Relaxed structures from a DFT study of interstitial H at the (103)[010] symmetric tilt grain boundary in C11b MoSi2

They can include metastable forms and reference structures, such as a clean host or a free molecule. Learned potentials proposed many of the starting structures, and made any amorphous part.

A periodic cell (HMo60Si120), relaxed in r2SCAN with the first 15 atoms held:
181
Lattice="8.0044 6.1925 0 -8.0044 6.1925 0 0 0 24.2458" pbc="T T T"
Si -2.401 2.335 0
Si 0.8 2.334 0
Mo -4.002 4.344 0
Mo -0.8 4.344 0
Mo 2.401 4.343 0
Mo 5.603 4.344 0
Si -5.603 6.363 0
Si -2.401 6.364 0
Si 0.8 6.364 0
Si 4.002 6.364 0
Si 7.204 6.364 0
Si -4.002 8.527 0
Si -0.8 8.527 0
Si 2.401 8.527 0
Mo 0.8 10.536 0
Mo -0.758 1.863 2.022
Si -2.38 3.918 2.017
Si 0.822 3.918 2.017
Si 4.024 3.918 2.017
Si -7.18 5.999 2.016
Si -3.978 5.999 2.015
Si -0.777 5.999 2.016
Si 2.425 5.999 2.017
Si 5.627 5.999 2.016
Mo -5.56 8.055 2.023
Mo -2.359 8.055 2.023
Mo 0.843 8.054 2.023
Mo 4.045 8.054 2.023
Si -0.777 10.111 2.017
Si 2.423 10.11 2.017
Si 0.823 1.439 4.023
Si -0.778 3.527 4.047
Si 2.428 3.526 4.048
Mo -5.577 5.582 4.039
Mo -2.376 5.581 4.038
Mo 0.826 5.58 4.04
Mo 4.029 5.58 4.04
Si -3.974 7.632 4.023
Si -0.774 7.631 4.026
Si 2.427 7.631 4.027
Si 5.628 7.631 4.026
Si -2.37 9.719 4.047
Mo -0.774 11.774 4.038
Si -3.975 3.523 4.051
Si 0.828 9.716 4.051
Si -3.974 5.148 6.04
Si -0.777 5.153 6.04
Si 2.429 5.161 6.039
Si 5.634 5.154 6.04
Si 0.827 11.341 6.04
Si -0.774 1.044 6.07
Mo -2.374 3.096 6.061
Mo 0.826 3.098 6.061
Si -5.575 7.235 6.051
Si -2.372 7.236 6.07
Si 0.827 7.236 6.073
Si 4.032 7.236 6.073
Mo -3.975 9.29 6.061
Mo -0.776 9.289 6.061
Mo 2.427 9.288 6.062
Si 2.429 2.802 8.009
Si -0.776 2.672 8.067
Si -5.577 4.731 8.087
Si -2.375 4.75 8.092
Si 0.802 4.774 8.093
Si 4.054 4.774 8.092
Mo -7.181 6.802 8.08
Mo -3.971 6.802 8.08
Mo -0.779 6.805 8.085
Mo 2.428 6.804 8.085
Mo 5.636 6.806 8.085
Si -2.371 8.864 8.066
Si 0.825 8.857 8.067
Si 4.032 8.857 8.067
Si -0.774 10.942 8.092
H -5.576 7.366 8.788
Si -2.377 2.269 10.109
Si 0.799 2.283 10.121
Mo -3.958 4.329 10.098
Mo -0.759 4.329 10.103
Mo 2.447 4.323 10.089
Si -2.375 6.383 10.109
Si 0.826 6.385 10.108
Si 4.025 6.385 10.108
Si 7.226 6.384 10.109
Si -3.952 8.477 10.119
Si -0.779 8.461 10.109
Si 2.425 8.461 10.107
Mo -2.353 10.521 10.103
Mo 0.846 10.52 10.098
Si -5.579 6.289 10.24
Mo -0.801 1.845 12.128
Si -2.402 3.856 12.131
Si 0.8 3.858 12.13
Si 4.001 3.858 12.13
Si -0.798 6.013 12.131
Si 2.402 6.015 12.126
Si 5.603 6.013 12.13
Mo -5.602 8.03 12.12
Mo -2.398 8.038 12.129
Mo 0.801 8.039 12.124
Mo 4.003 8.039 12.124
Si -0.8 10.048 12.13
Si 2.401 10.045 12.135
Si -7.226 6.013 12.152
Si -3.976 6.011 12.155
Mo 2.359 4.327 14.144
Si 0.777 6.386 14.149
Si 3.979 6.386 14.149
Si -4.025 8.466 14.15
Si -2.426 2.275 14.151
Si 0.778 2.273 14.15
Mo -4.043 4.329 14.151
Mo -0.842 4.328 14.153
Mo 5.56 4.328 14.152
Si -5.626 6.384 14.154
Si -2.416 6.388 14.16
Si 7.173 6.387 14.159
Si -0.821 8.468 14.152
Si 2.379 8.465 14.15
Mo 0.756 10.521 14.15
Mo 0.775 0.61 16.166
Si -0.826 2.668 16.184
Si 2.376 2.668 16.183
Si -5.628 4.753 16.161
Si -2.425 4.752 16.162
Si 0.776 4.752 16.159
Si 3.977 4.753 16.159
Mo -4.028 6.803 16.166
Mo -0.825 6.803 16.167
Mo 2.376 6.802 16.164
Mo 5.577 6.803 16.167
Si -2.427 8.86 16.184
Si 0.775 8.86 16.184
Si 3.976 8.86 16.185
Si -0.826 10.945 16.161
Si -0.827 1.041 18.175
Mo -2.427 3.095 18.188
Mo 0.776 3.095 18.187
Mo 3.977 3.095 18.187
Si -4.029 5.15 18.204
Si -0.826 5.15 18.204
Si 2.375 5.15 18.204
Si 5.576 5.15 18.204
Si -5.63 7.233 18.175
Si -2.428 7.233 18.175
Si 0.775 7.233 18.175
Si 3.975 7.233 18.175
Mo -0.826 9.287 18.188
Mo 2.376 9.287 18.188
Si 0.774 11.342 18.204
Si 0.775 1.437 20.219
Si -4.028 3.522 20.195
Si -0.826 3.522 20.194
Si 2.375 3.522 20.195
Mo -5.629 5.579 20.209
Mo -2.427 5.579 20.209
Mo 0.775 5.579 20.209
Mo 3.977 5.579 20.209
Mo 7.179 5.579 20.209
Si -4.027 7.63 20.219
Si -0.825 7.63 20.219
Si 2.376 7.63 20.219
Si 5.578 7.63 20.219
Si -2.428 9.714 20.194
Si 0.774 9.714 20.195
Mo -0.843 1.861 22.226
Mo 2.358 1.861 22.226
Si -2.423 3.916 22.226
Si 0.778 3.916 22.226
Si 3.98 3.916 22.226
Si -7.228 5.997 22.227
Si -4.026 5.997 22.228
Si -0.824 5.997 22.227
Si 2.378 5.997 22.228
Si 5.58 5.997 22.228
Mo -2.444 8.053 22.226
Mo 0.758 8.054 22.226
Mo 3.959 8.053 22.226
Si -0.823 10.109 22.226
Si 2.379 10.109 22.226

A periodic cell (HMo60Si120), relaxed in r2SCAN with the first 15 atoms held:
181
Lattice="8.0044 6.1925 0 -8.0044 6.1925 0 0 0 24.2458" pbc="T T T"
Si -2.401 2.335 0
Si 0.8 2.334 0
Mo -4.002 4.344 0
Mo -0.8 4.344 0
Mo 2.401 4.343 0
Mo 5.603 4.344 0
Si -5.603 6.363 0
Si -2.401 6.364 0
Si 0.8 6.364 0
Si 4.002 6.364 0
Si 7.204 6.364 0
Si -4.002 8.527 0
Si -0.8 8.527 0
Si 2.401 8.527 0
Mo 0.8 10.536 0
Mo -0.754 1.862 2.024
Si -2.378 3.918 2.017
Si 0.824 3.918 2.016
Si 4.026 3.918 2.016
Si -7.177 5.999 2.015
Si -3.978 5.999 2.015
Si -0.777 5.999 2.014
Si 2.427 6 2.014
Si 5.631 5.999 2.014
Mo -5.558 8.055 2.025
Mo -2.356 8.055 2.024
Mo 0.846 8.054 2.024
Mo 4.048 8.054 2.023
Si -0.776 10.11 2.017
Si 2.425 10.11 2.018
Si 0.828 1.438 4.027
Mo -5.575 5.58 4.041
Mo -2.376 5.58 4.038
Mo 0.827 5.581 4.037
Mo 4.032 5.58 4.037
Si -3.975 7.63 4.028
Si -0.773 7.632 4.025
Si 2.429 7.632 4.025
Si 5.631 7.632 4.025
Mo -0.769 11.773 4.038
Si -3.974 3.523 4.052
Si -0.771 3.52 4.05
Si 2.43 3.521 4.051
Si -2.372 9.713 4.051
Si 0.83 9.715 4.053
Si -3.975 5.148 6.044
Si -0.787 5.16 6.019
Si 2.431 5.16 6.014
Si 5.648 5.16 6.02
Si 0.832 11.34 6.044
Si -0.766 1.042 6.071
Mo -2.373 3.093 6.063
Mo 0.826 3.1 6.069
Si -5.573 7.232 6.074
Si -2.376 7.235 6.071
Si 0.828 7.236 6.07
Si 4.034 7.236 6.071
Mo -3.972 9.293 6.069
Mo -0.772 9.286 6.063
Mo 2.43 9.284 6.065
Si -0.783 2.641 8.074
Si 2.43 2.633 8.072
Si -5.574 4.749 8.095
Si -2.382 4.749 8.093
Si 0.683 4.726 8.062
Si 4.174 4.725 8.067
Mo -7.176 6.798 8.086
Mo -3.972 6.799 8.086
Mo -0.77 6.801 8.085
Mo 2.43 6.806 8.084
Mo 5.631 6.801 8.085
Si -2.361 8.835 8.074
Si 0.828 8.861 8.07
Si 4.034 8.861 8.07
Si -0.762 10.941 8.094
H 2.424 4.993 8.395
Si -2.377 2.274 10.112
Si 0.824 2.266 10.11
Mo -3.951 4.326 10.104
Mo -0.748 4.327 10.101
Mo 2.45 4.326 10.104
Si -5.577 6.38 10.11
Si -2.377 6.382 10.112
Si 0.813 6.392 10.125
Si 4.041 6.392 10.124
Si 7.232 6.382 10.112
Si -3.975 8.459 10.111
Si -0.774 8.466 10.112
Si 2.427 8.468 10.111
Mo -2.356 10.519 10.101
Mo 0.847 10.519 10.104
Mo -0.8 1.847 12.124
Si -2.409 3.856 12.135
Si 0.796 3.858 12.132
Si 4.008 3.857 12.132
Si -7.202 6.016 12.132
Si -4.001 6.016 12.131
Si -0.801 6.016 12.134
Si 2.402 6.015 12.132
Si 5.607 6.015 12.135
Mo -5.602 8.042 12.122
Mo -2.399 8.04 12.125
Mo 0.802 8.038 12.127
Mo 4.003 8.038 12.127
Si -0.795 10.049 12.134
Si 2.401 10.051 12.132
Si 0.776 2.275 14.149
Mo -0.849 4.33 14.148
Mo 2.356 4.329 14.147
Mo 5.561 4.33 14.149
Si -5.628 6.388 14.149
Si -4.025 8.467 14.149
Si -2.426 2.274 14.151
Mo -4.05 4.33 14.151
Si -2.427 6.387 14.15
Si 0.776 6.386 14.151
Si 3.978 6.386 14.151
Si 7.181 6.388 14.151
Si -0.823 8.467 14.151
Si 2.377 8.467 14.152
Mo 0.756 10.522 14.152
Mo 0.773 0.612 16.165
Si -0.828 2.669 16.183
Si 2.374 2.669 16.182
Si -5.63 4.754 16.16
Si -2.429 4.754 16.159
Si 0.774 4.753 16.158
Si 3.976 4.753 16.158
Mo -4.03 6.804 16.165
Mo -0.828 6.803 16.165
Mo 2.374 6.803 16.165
Mo 5.576 6.804 16.165
Si -2.429 8.861 16.183
Si 0.773 8.861 16.184
Si 3.974 8.861 16.183
Si -0.826 10.946 16.159
Si -0.829 1.041 18.174
Mo -2.429 3.095 18.187
Mo 0.773 3.095 18.187
Mo 3.975 3.095 18.187
Si -4.031 5.15 18.203
Si -0.829 5.15 18.203
Si 2.373 5.15 18.203
Si 5.575 5.15 18.203
Si -5.632 7.234 18.174
Si -2.43 7.234 18.173
Si 0.772 7.233 18.174
Si 3.974 7.233 18.174
Mo -0.828 9.288 18.187
Mo 2.374 9.288 18.188
Si 0.772 11.343 18.203
Si 0.774 1.438 20.218
Si -4.03 3.522 20.194
Si -0.828 3.522 20.194
Si 2.373 3.522 20.194
Mo -5.63 5.58 20.209
Mo -2.429 5.58 20.209
Mo 0.773 5.579 20.209
Mo 3.975 5.58 20.209
Mo 7.177 5.58 20.209
Si -4.029 7.63 20.218
Si -0.827 7.63 20.218
Si 2.375 7.63 20.218
Si 5.576 7.63 20.218
Si -2.429 9.715 20.194
Si 0.772 9.715 20.194
Mo -0.846 1.861 22.226
Mo 2.356 1.861 22.226
Si -2.425 3.916 22.226
Si 0.777 3.916 22.226
Si 3.979 3.916 22.226
Si -7.229 5.997 22.227
Si -4.027 5.997 22.227
Si -0.825 5.997 22.227
Si 2.376 5.997 22.227
Si 5.578 5.997 22.227
Mo -2.447 8.053 22.225
Mo 0.755 8.054 22.225
Mo 3.956 8.054 22.226
Si -0.824 10.109 22.226
Si 2.378 10.109 22.226

A periodic cell (HMo60Si120), relaxed in r2SCAN with the first 15 atoms held:
181
Lattice="8.0044 6.1925 0 -8.0044 6.1925 0 0 0 24.2458" pbc="T T T"
Si -2.401 2.335 0
Si 0.8 2.334 0
Mo -4.002 4.344 0
Mo -0.8 4.344 0
Mo 2.401 4.343 0
Mo 5.603 4.344 0
Si -5.603 6.363 0
Si -2.401 6.364 0
Si 0.8 6.364 0
Si 4.002 6.364 0
Si 7.204 6.364 0
Si -4.002 8.527 0
Si -0.8 8.527 0
Si 2.401 8.527 0
Mo 0.8 10.536 0
Mo -0.752 1.86 2.02
Si -2.376 3.916 2.02
Si 0.826 3.916 2.019
Si 4.028 3.916 2.02
Si -7.177 5.996 2.018
Si -3.975 5.996 2.018
Si -0.773 5.996 2.018
Si 2.429 5.996 2.018
Si 5.63 5.996 2.018
Mo -5.555 8.053 2.02
Mo -2.353 8.053 2.02
Mo 0.849 8.053 2.02
Mo 4.051 8.053 2.021
Si -0.775 10.108 2.02
Si 2.427 10.108 2.019
Si 0.83 1.436 4.027
Mo -5.573 5.578 4.037
Mo -2.371 5.578 4.037
Mo 0.831 5.578 4.037
Mo 4.032 5.578 4.037
Si -3.973 7.628 4.027
Si -0.771 7.628 4.027
Si 2.431 7.628 4.027
Si 5.632 7.628 4.027
Mo -0.77 11.771 4.037
Si -3.971 3.521 4.051
Si -0.769 3.521 4.051
Si 2.433 3.521 4.051
Si -2.37 9.713 4.051
Si 0.832 9.714 4.051
Si -3.971 5.149 6.041
Si -0.769 5.148 6.041
Si 2.433 5.148 6.042
Si 5.636 5.149 6.041
Si 0.833 11.341 6.041
Si -0.768 1.04 6.071
Mo -2.371 3.094 6.058
Mo 0.832 3.094 6.058
Si -5.57 7.232 6.071
Si -2.369 7.232 6.071
Si 0.833 7.232 6.072
Si 4.035 7.232 6.071
Mo -3.971 9.286 6.058
Mo -0.769 9.286 6.058
Mo 2.432 9.286 6.058
Si -0.769 2.667 8.06
Si 2.434 2.667 8.061
Si -5.572 4.751 8.086
Si -2.372 4.752 8.085
Si 0.832 4.752 8.084
Si 4.035 4.752 8.084
Mo -7.172 6.802 8.08
Mo -3.971 6.802 8.08
Mo -0.769 6.801 8.08
Mo 2.433 6.8 8.081
Mo 5.635 6.802 8.08
Si -2.368 8.859 8.061
Si 0.832 8.858 8.062
Si 4.033 8.859 8.061
Si -0.769 10.944 8.085
Si -2.377 2.274 10.091
Si 0.829 2.272 10.089
Mo -3.95 4.327 10.095
Mo -0.749 4.326 10.093
Mo 2.457 4.326 10.097
Si -5.574 6.383 10.094
Si -2.372 6.384 10.095
Si 0.829 6.385 10.095
Si 4.031 6.385 10.094
Si 7.234 6.384 10.094
Si -3.968 8.467 10.091
Si -0.771 8.465 10.095
Si 2.429 8.464 10.096
Mo -2.346 10.52 10.094
Mo 0.854 10.519 10.094
Mo -0.799 1.845 12.121
Si -2.4 3.856 12.114
Si 0.805 3.86 12.094
Si 4.007 3.856 12.112
Si -7.204 6.004 12.112
Si -3.997 6.012 12.113
Si -0.802 6.015 12.113
Si 2.404 6.016 12.115
Si 5.6 6.013 12.112
Mo -5.602 8.037 12.122
Mo -2.402 8.038 12.12
Mo 0.801 8.037 12.121
Mo 4.004 8.037 12.12
Si -0.799 10.047 12.115
Si 2.404 10.047 12.116
Si 0.785 2.134 14.076
Si -2.43 2.269 14.139
Mo -4.048 4.325 14.146
Mo -0.861 4.333 14.147
Mo 5.542 4.326 14.144
Si -5.605 6.361 14.138
Si -2.429 6.388 14.142
Si 0.772 6.407 14.136
Si 3.973 6.388 14.141
Si 7.15 6.364 14.139
Si -4.027 8.461 14.139
Si -0.832 8.469 14.139
Si 2.377 8.469 14.139
Mo 0.748 10.52 14.143
Mo 2.346 4.329 14.15
H 0.747 3.751 14.846
Mo 0.769 0.613 16.151
Si -0.857 2.656 16.193
Si 2.395 2.656 16.194
Si -5.634 4.752 16.155
Si -2.434 4.753 16.158
Si 3.974 4.753 16.158
Mo -4.031 6.802 16.162
Mo -0.832 6.805 16.163
Mo 2.371 6.805 16.163
Mo 5.569 6.801 16.162
Si -2.434 8.865 16.181
Si 0.769 8.864 16.178
Si 3.973 8.865 16.181
Si -0.83 10.945 16.155
Si 0.775 4.839 16.276
Si -0.83 1.041 18.173
Mo -2.433 3.097 18.188
Mo 0.77 3.104 18.182
Mo 3.974 3.097 18.188
Si -4.036 5.152 18.204
Si -0.855 5.156 18.222
Si 2.393 5.157 18.224
Si 5.574 5.152 18.204
Si -5.637 7.233 18.174
Si -2.434 7.238 18.175
Si 0.768 7.243 18.181
Si 3.972 7.238 18.175
Mo -0.831 9.289 18.184
Mo 2.372 9.289 18.184
Si 0.769 11.344 18.201
Si 0.771 1.44 20.219
Si -4.035 3.525 20.197
Si -0.83 3.522 20.197
Si 2.369 3.522 20.198
Mo -5.634 5.582 20.206
Mo -2.433 5.582 20.21
Mo 0.771 5.581 20.208
Mo 3.974 5.582 20.21
Mo 7.175 5.582 20.206
Si -4.032 7.632 20.22
Si -0.831 7.633 20.221
Si 2.373 7.633 20.221
Si 5.574 7.632 20.22
Si -2.43 9.717 20.197
Si 0.77 9.717 20.195
Mo -0.849 1.863 22.223
Mo 2.352 1.863 22.222
Si -2.427 3.918 22.229
Si 0.775 3.919 22.229
Si 3.978 3.918 22.229
Si -7.231 5.999 22.229
Si -4.031 5.999 22.231
Si -0.827 5.999 22.23
Si 2.374 5.999 22.23
Si 5.578 5.999 22.231
Mo -2.45 8.055 22.224
Mo 0.751 8.055 22.223
Mo 3.953 8.055 22.224
Si -0.825 10.111 22.228
Si 2.376 10.111 22.228

A periodic cell (HMo60Si120), relaxed in r2SCAN with the first 15 atoms held:
181
Lattice="8.0044 6.1925 0 -8.0044 6.1925 0 0 0 24.2458" pbc="T T T"
Si -2.401 2.335 0
Si 0.8 2.334 0
Mo -4.002 4.344 0
Mo -0.8 4.344 0
Mo 2.401 4.343 0
Mo 5.603 4.344 0
Si -5.603 6.363 0
Si -2.401 6.364 0
Si 0.8 6.364 0
Si 4.002 6.364 0
Si 7.204 6.364 0
Si -4.002 8.527 0
Si -0.8 8.527 0
Si 2.401 8.527 0
Mo 0.8 10.536 0
Mo -0.755 1.861 2.021
Si -2.378 3.916 2.019
Si 0.824 3.916 2.019
Si 4.026 3.916 2.019
Si -7.179 5.997 2.018
Si -3.977 5.997 2.018
Si -0.775 5.997 2.018
Si 2.427 5.997 2.018
Si 5.628 5.997 2.018
Mo -5.558 8.054 2.021
Mo -2.356 8.054 2.021
Mo 0.845 8.054 2.021
Mo 4.047 8.054 2.021
Si -0.777 10.109 2.019
Si 2.425 10.109 2.019
Si 0.827 1.437 4.027
Mo -5.576 5.579 4.037
Mo -2.374 5.579 4.037
Mo 0.828 5.579 4.037
Mo 4.03 5.58 4.037
Si -3.976 7.629 4.027
Si -0.774 7.63 4.027
Si 2.428 7.63 4.027
Si 5.63 7.63 4.027
Mo -0.773 11.772 4.037
Si -3.974 3.522 4.051
Si -0.772 3.522 4.052
Si 2.43 3.522 4.052
Si -2.373 9.715 4.051
Si 0.829 9.715 4.051
Si -3.973 5.15 6.042
Si -0.771 5.15 6.042
Si 2.43 5.15 6.042
Si 5.631 5.15 6.042
Si 0.829 11.343 6.042
Si -0.771 1.041 6.072
Mo -2.373 3.095 6.059
Mo 0.828 3.095 6.059
Si -5.574 7.233 6.072
Si -2.372 7.234 6.071
Si 0.83 7.234 6.07
Si 4.031 7.234 6.071
Mo -3.975 9.288 6.059
Mo -0.773 9.288 6.058
Mo 2.429 9.288 6.059
Si -0.772 2.668 8.063
Si 2.429 2.668 8.063
Si -5.575 4.753 8.085
Si -2.373 4.753 8.086
Si 0.828 4.753 8.086
Si 4.029 4.753 8.085
Mo -7.176 6.803 8.081
Mo -3.974 6.803 8.081
Mo -0.772 6.804 8.081
Mo 2.429 6.804 8.081
Mo 5.631 6.804 8.081
Si -2.374 8.861 8.062
Si 0.829 8.861 8.062
Si 4.031 8.861 8.062
Si -0.774 10.946 8.085
Si -2.374 2.274 10.097
Si 0.826 2.273 10.098
Mo -3.951 4.329 10.095
Mo -0.752 4.329 10.097
Mo 2.446 4.329 10.095
Si -5.577 6.387 10.093
Si -2.368 6.39 10.09
Si 0.826 6.388 10.098
Si 4.019 6.39 10.089
Si 7.228 6.386 10.093
Si -3.978 8.467 10.096
Si -0.775 8.469 10.098
Si 2.426 8.469 10.098
Mo -2.36 10.521 10.093
Mo 0.846 10.522 10.096
Mo -0.802 1.842 12.129
Si -2.397 3.859 12.115
Si 0.803 3.86 12.116
Si 4.003 3.86 12.114
Si -7.201 6.008 12.095
Si -3.982 6.012 12.091
Si -0.798 6.017 12.117
Si 2.402 6.017 12.116
Si 5.587 6.01 12.089
Mo -5.599 8.036 12.127
Mo -2.399 8.043 12.122
Mo 0.801 8.044 12.125
Mo 4.002 8.042 12.122
Si -0.799 10.052 12.116
Si 2.404 10.051 12.115
Si -2.438 2.299 14.146
Si 0.775 2.306 14.145
Mo -4.053 4.331 14.148
Mo -0.849 4.333 14.146
Mo 2.359 4.333 14.145
Mo 5.564 4.333 14.146
Si -5.481 6.411 14.104
Si -2.416 6.391 14.141
Si 0.776 6.39 14.142
Si 3.969 6.39 14.141
Si 7.035 6.407 14.109
Si -4.014 8.492 14.145
Si -0.823 8.465 14.141
Si 2.377 8.465 14.142
Mo 0.756 10.519 14.151
H -7.229 6.142 14.467
Mo 0.773 0.616 16.172
Si -0.83 2.676 16.183
Si 2.377 2.676 16.182
Si -5.616 4.745 16.171
Si -2.425 4.757 16.159
Si 0.774 4.758 16.156
Si 3.974 4.757 16.159
Mo -4.029 6.807 16.163
Mo -0.828 6.806 16.162
Mo 2.375 6.805 16.162
Mo 5.576 6.807 16.163
Si -2.426 8.86 16.183
Si 0.774 8.858 16.184
Si 3.973 8.86 16.184
Si -0.84 10.938 16.172
Si -0.833 1.045 18.178
Mo -2.429 3.096 18.185
Mo 0.774 3.096 18.183
Mo 3.977 3.096 18.184
Si -4.028 5.153 18.208
Si -0.828 5.152 18.203
Si 2.372 5.152 18.203
Si 5.573 5.153 18.208
Si -5.627 7.237 18.178
Si -2.425 7.237 18.177
Si 0.772 7.235 18.174
Si 3.969 7.236 18.178
Mo -0.827 9.29 18.186
Mo 2.375 9.29 18.186
Si 0.773 11.344 18.209
Si 0.774 1.439 20.22
Si -4.03 3.524 20.196
Si -0.828 3.524 20.194
Si 2.374 3.524 20.194
Mo -5.629 5.581 20.208
Mo -2.428 5.581 20.207
Mo 0.773 5.58 20.207
Mo 3.975 5.581 20.207
Mo 7.176 5.581 20.208
Si -4.028 7.632 20.221
Si -0.826 7.631 20.22
Si 2.374 7.631 20.221
Si 5.576 7.632 20.221
Si -2.429 9.716 20.196
Si 0.773 9.716 20.197
Mo -0.846 1.862 22.223
Mo 2.356 1.862 22.223
Si -2.424 3.918 22.228
Si 0.777 3.918 22.228
Si 3.979 3.918 22.228
Si -7.229 5.999 22.229
Si -4.027 5.999 22.23
Si -0.825 5.998 22.229
Si 2.376 5.998 22.229
Si 5.578 5.999 22.229
Mo -2.447 8.055 22.223
Mo 0.755 8.055 22.223
Mo 3.957 8.055 22.224
Si -0.824 10.111 22.228
Si 2.378 10.111 22.229

A periodic cell (HMo60Si120), relaxed in r2SCAN with the first 15 atoms held:
181
Lattice="8.0044 6.1925 0 -8.0044 6.1925 0 0 0 24.2458" pbc="T T T"
Si -2.401 2.335 0
Si 0.8 2.334 0
Mo -4.002 4.344 0
Mo -0.8 4.344 0
Mo 2.401 4.343 0
Mo 5.603 4.344 0
Si -5.603 6.363 0
Si -2.401 6.364 0
Si 0.8 6.364 0
Si 4.002 6.364 0
Si 7.204 6.364 0
Si -4.002 8.527 0
Si -0.8 8.527 0
Si 2.401 8.527 0
Mo 0.8 10.536 0
Mo -0.751 1.862 2.022
Si -2.376 3.918 2.018
Si 0.826 3.918 2.018
Si 4.029 3.918 2.018
Si -7.175 5.998 2.017
Si -3.974 5.998 2.017
Si -0.772 5.998 2.017
Si 2.43 5.998 2.017
Si 5.632 5.998 2.017
Mo -5.553 8.054 2.022
Mo -2.351 8.054 2.022
Mo 0.851 8.054 2.022
Mo 4.052 8.054 2.022
Si -0.774 10.11 2.018
Si 2.427 10.11 2.018
Si 0.831 1.439 4.026
Si -3.972 3.524 4.05
Si -0.771 3.524 4.049
Si 2.433 3.524 4.048
Mo -5.572 5.581 4.04
Mo -2.371 5.58 4.039
Mo 0.831 5.58 4.038
Mo 4.034 5.58 4.038
Si -3.972 7.631 4.026
Si -0.77 7.63 4.026
Si 2.432 7.63 4.027
Si 5.633 7.63 4.026
Si -2.368 9.716 4.049
Si 0.834 9.716 4.05
Mo -0.768 11.773 4.039
Si -3.97 5.15 6.042
Si -0.768 5.152 6.04
Si 2.434 5.152 6.039
Si 5.637 5.153 6.039
Si 0.834 11.343 6.042
Si -0.766 1.039 6.071
Mo -2.373 3.096 6.059
Mo 0.83 3.096 6.057
Si -5.57 7.232 6.072
Si -2.368 7.232 6.071
Si 0.834 7.234 6.073
Si 4.035 7.234 6.073
Mo -3.969 9.289 6.057
Mo -0.766 9.288 6.059
Mo 2.433 9.288 6.062
Si -0.782 2.678 8.041
Si 2.432 2.678 8.034
Si -2.353 8.87 8.04
Si -5.572 4.752 8.088
Si -2.375 4.755 8.086
Si 0.83 4.755 8.084
Si 4.036 4.757 8.083
Mo -7.173 6.808 8.091
Mo -3.968 6.808 8.091
Mo -0.769 6.802 8.085
Mo 2.434 6.801 8.085
Mo 5.637 6.801 8.085
Si 0.835 8.858 8.065
Si 4.033 8.859 8.065
Si -0.764 10.947 8.086
Si 0.686 2.241 10.08
Si -2.382 2.269 10.104
Mo -3.945 4.325 10.099
Mo -0.742 4.327 10.098
Mo 2.46 4.336 10.09
Si -5.57 6.352 10.109
Si -2.36 6.36 10.111
Si 0.831 6.386 10.104
Si 4.033 6.387 10.103
Si 7.221 6.358 10.111
Si -3.834 8.45 10.066
Si -0.763 8.463 10.103
Si 2.43 8.463 10.105
Mo -2.35 10.518 10.098
Mo 0.852 10.517 10.099
H 2.422 2.526 10.415
Mo -0.8 1.846 12.124
Si -2.406 3.857 12.129
Si 0.776 3.874 12.149
Si 4.016 3.872 12.143
Si -7.205 6.009 12.13
Si -4 6.012 12.129
Si -0.798 6.017 12.13
Si 2.402 6.016 12.127
Si 5.601 6.015 12.131
Mo -5.606 8.039 12.126
Mo -2.403 8.04 12.125
Mo 0.8 8.039 12.125
Mo 4.004 8.038 12.124
Si -0.798 10.049 12.129
Si 2.401 10.047 12.127
Mo -4.055 4.331 14.149
Mo -0.853 4.33 14.15
Mo 2.349 4.332 14.15
Si 2.374 8.468 14.149
Mo 0.749 10.523 14.149
Si -2.435 2.277 14.153
Si 0.772 2.275 14.153
Mo 5.553 4.33 14.152
Si -5.632 6.383 14.155
Si -2.43 6.387 14.152
Si 0.773 6.389 14.152
Si 3.972 6.388 14.151
Si 7.175 6.386 14.152
Si -4.03 8.468 14.153
Si -0.824 8.469 14.152
Mo 0.769 0.612 16.165
Si -0.832 2.669 16.185
Si 2.37 2.67 16.185
Si -5.634 4.753 16.16
Si -2.434 4.755 16.162
Si 0.77 4.755 16.16
Si 3.972 4.754 16.16
Mo -4.033 6.805 16.165
Mo -0.832 6.804 16.164
Mo 2.37 6.804 16.165
Mo 5.573 6.804 16.164
Si -2.432 8.862 16.185
Si 0.77 8.861 16.184
Si 3.97 8.862 16.184
Si -0.829 10.946 16.161
Si -0.833 1.042 18.175
Mo -2.432 3.096 18.187
Mo 0.77 3.096 18.187
Mo 3.972 3.096 18.187
Si -4.035 5.151 18.205
Si -0.833 5.151 18.204
Si 2.369 5.151 18.204
Si 5.571 5.151 18.204
Si -5.635 7.234 18.174
Si -2.434 7.234 18.175
Si 0.768 7.234 18.174
Si 3.97 7.234 18.174
Mo -0.831 9.288 18.187
Mo 2.371 9.288 18.187
Si 0.769 11.344 18.205
Si 0.771 1.438 20.219
Si -4.033 3.523 20.195
Si -0.832 3.523 20.195
Si 2.37 3.523 20.195
Mo -5.634 5.58 20.209
Mo -2.432 5.58 20.209
Mo 0.77 5.58 20.209
Mo 3.972 5.58 20.209
Mo 7.174 5.58 20.209
Si -4.032 7.631 20.219
Si -0.83 7.63 20.219
Si 2.372 7.63 20.219
Si 5.573 7.63 20.219
Si -2.432 9.715 20.195
Si 0.769 9.715 20.195
Mo -0.851 1.862 22.225
Mo 2.351 1.862 22.225
Si -2.427 3.917 22.227
Si 0.775 3.917 22.227
Si 3.976 3.917 22.227
Si -7.232 5.998 22.228
Si -4.03 5.998 22.228
Si -0.828 5.998 22.228
Si 2.373 5.997 22.228
Si 5.575 5.998 22.228
Mo -2.451 8.054 22.225
Mo 0.75 8.054 22.225
Mo 3.952 8.054 22.225
Si -0.826 10.11 22.227
Si 2.375 10.11 22.227
